Relaxed surfaces of Mn5SiB2 (I4/mcm)

Miller indices refer to the conventional cell with roughly a = 5.6 Å, c = 10.4 Å. A slab's termination, or an adsorbate's site, needn't be the most stable one. Unless it was free, the lattice is the bulk crystal's, which may come from another functional.

A (001) slab with H added as an adsorbate (B16HMn40Si8, net moment 76.1 μB), relaxed in RPBE with the first 34 atoms held:
65
Lattice="5.6087 5.6087 0 -5.6087 5.6087 0 0 0 24.6743" pbc="T T F"
Si 0 0 5.899
Si 0 5.609 5.899
Mn 0.995 1.824 7.072
Mn -0.995 3.785 7.072
Mn -3.785 4.614 7.072
Mn 1.824 4.614 7.072
Mn -1.824 6.604 7.072
Mn 3.785 6.604 7.072
Mn 0.995 7.433 7.072
Mn -0.995 9.393 7.072
Mn 0 0 8.497
B -0.666 2.149 8.474
Mn -2.804 2.804 8.504
Mn 2.804 2.804 8.504
B 0.666 3.46 8.474
B -2.149 4.943 8.474
B 3.46 4.943 8.474
Mn 0 5.609 8.497
B -3.46 6.275 8.474
B 2.149 6.275 8.474
B -0.666 7.757 8.474
B 0.666 9.069 8.474
Mn 0.946 1.848 9.894
Mn -0.946 3.76 9.894
Mn -3.76 4.663 9.894
Mn 1.848 4.663 9.894
Mn -1.848 6.554 9.894
Mn 3.76 6.554 9.894
Mn 0.946 7.457 9.894
Mn -0.946 9.369 9.894
Si 0 0 11.099
Si -2.804 2.804 11.075
Si 2.804 2.804 11.075
Si 0 5.609 11.099
Mn -0.95 1.864 12.29
Mn 0.962 3.75 12.291
Mn -1.865 4.65 12.276
Mn 3.755 4.653 12.274
Mn -3.756 6.57 12.282
Mn 1.858 6.57 12.284
Mn -0.959 7.474 12.273
Mn 0.957 9.361 12.275
Mn -0.013 5.61 13.63
B 0.662 2.159 13.727
B -0.64 3.482 13.725
B 2.151 4.948 13.669
B -3.475 4.95 13.695
Mn 5.605 5.609 13.67
B -2.14 6.26 13.693
B 3.465 6.263 13.708
B 0.66 7.744 13.694
Mn -2.804 8.41 13.68
Mn 2.806 8.41 13.673
B -0.652 9.075 13.692
Mn -0.974 1.808 15.106
Mn -1.83 4.627 15.111
Mn 3.808 4.612 15.115
Mn 1.777 6.541 15.089
Mn -3.8 6.58 15.084
Mn -0.974 7.411 15.093
Mn 0.98 9.402 15.091
Mn 1.01 3.909 15.161
H 1.191 5.323 16.186
Si -2.803 8.365 16.267
Si 2.777 8.371 16.252

A (001) slab with N added as an adsorbate (B16Mn40NSi8, net moment 75.7 μB), relaxed in RPBE with the first 34 atoms held:
65
Lattice="5.6087 5.6087 0 -5.6087 5.6087 0 0 0 24.6743" pbc="T T F"
Si 0 0 5.899
Si 0 5.609 5.899
Mn 0.995 1.824 7.072
Mn -0.995 3.785 7.072
Mn -3.785 4.614 7.072
Mn 1.824 4.614 7.072
Mn -1.824 6.604 7.072
Mn 3.785 6.604 7.072
Mn 0.995 7.433 7.072
Mn -0.995 9.393 7.072
Mn 0 0 8.497
B -0.666 2.149 8.474
Mn -2.804 2.804 8.504
Mn 2.804 2.804 8.504
B 0.666 3.46 8.474
B -2.149 4.943 8.474
B 3.46 4.943 8.474
Mn 0 5.609 8.497
B -3.46 6.275 8.474
B 2.149 6.275 8.474
B -0.666 7.757 8.474
B 0.666 9.069 8.474
Mn 0.946 1.848 9.894
Mn -0.946 3.76 9.894
Mn -3.76 4.663 9.894
Mn 1.848 4.663 9.894
Mn -1.848 6.554 9.894
Mn 3.76 6.554 9.894
Mn 0.946 7.457 9.894
Mn -0.946 9.369 9.894
Si 0 0 11.099
Si -2.804 2.804 11.075
Si 2.804 2.804 11.075
Si 0 5.609 11.099
Mn -0.96 1.848 12.29
Mn 0.955 3.744 12.275
Mn 3.76 4.649 12.29
Mn -1.865 4.654 12.275
Mn -3.76 6.569 12.289
Mn 1.865 6.564 12.275
Mn -0.955 7.474 12.275
Mn 0.96 9.369 12.289
Mn 0 5.609 13.602
Mn 0 0 13.675
B 0.659 2.157 13.732
Mn -2.804 2.804 13.691
Mn 2.804 2.804 13.691
B -0.666 3.445 13.69
B -3.452 4.95 13.731
B 2.163 4.943 13.689
B -2.164 6.274 13.689
B 3.452 6.268 13.732
B 0.666 7.772 13.689
B -0.659 9.061 13.732
Mn -0.977 1.802 15.118
Mn 0.949 3.896 15.14
Mn 3.806 4.632 15.118
Mn -1.713 4.66 15.139
Mn -3.807 6.585 15.118
Mn 1.713 6.557 15.139
Mn -0.949 7.321 15.139
Mn 0.977 9.416 15.118
N 0 5.608 15.551
Si -2.805 2.804 16.244
Si -2.803 8.412 16.244
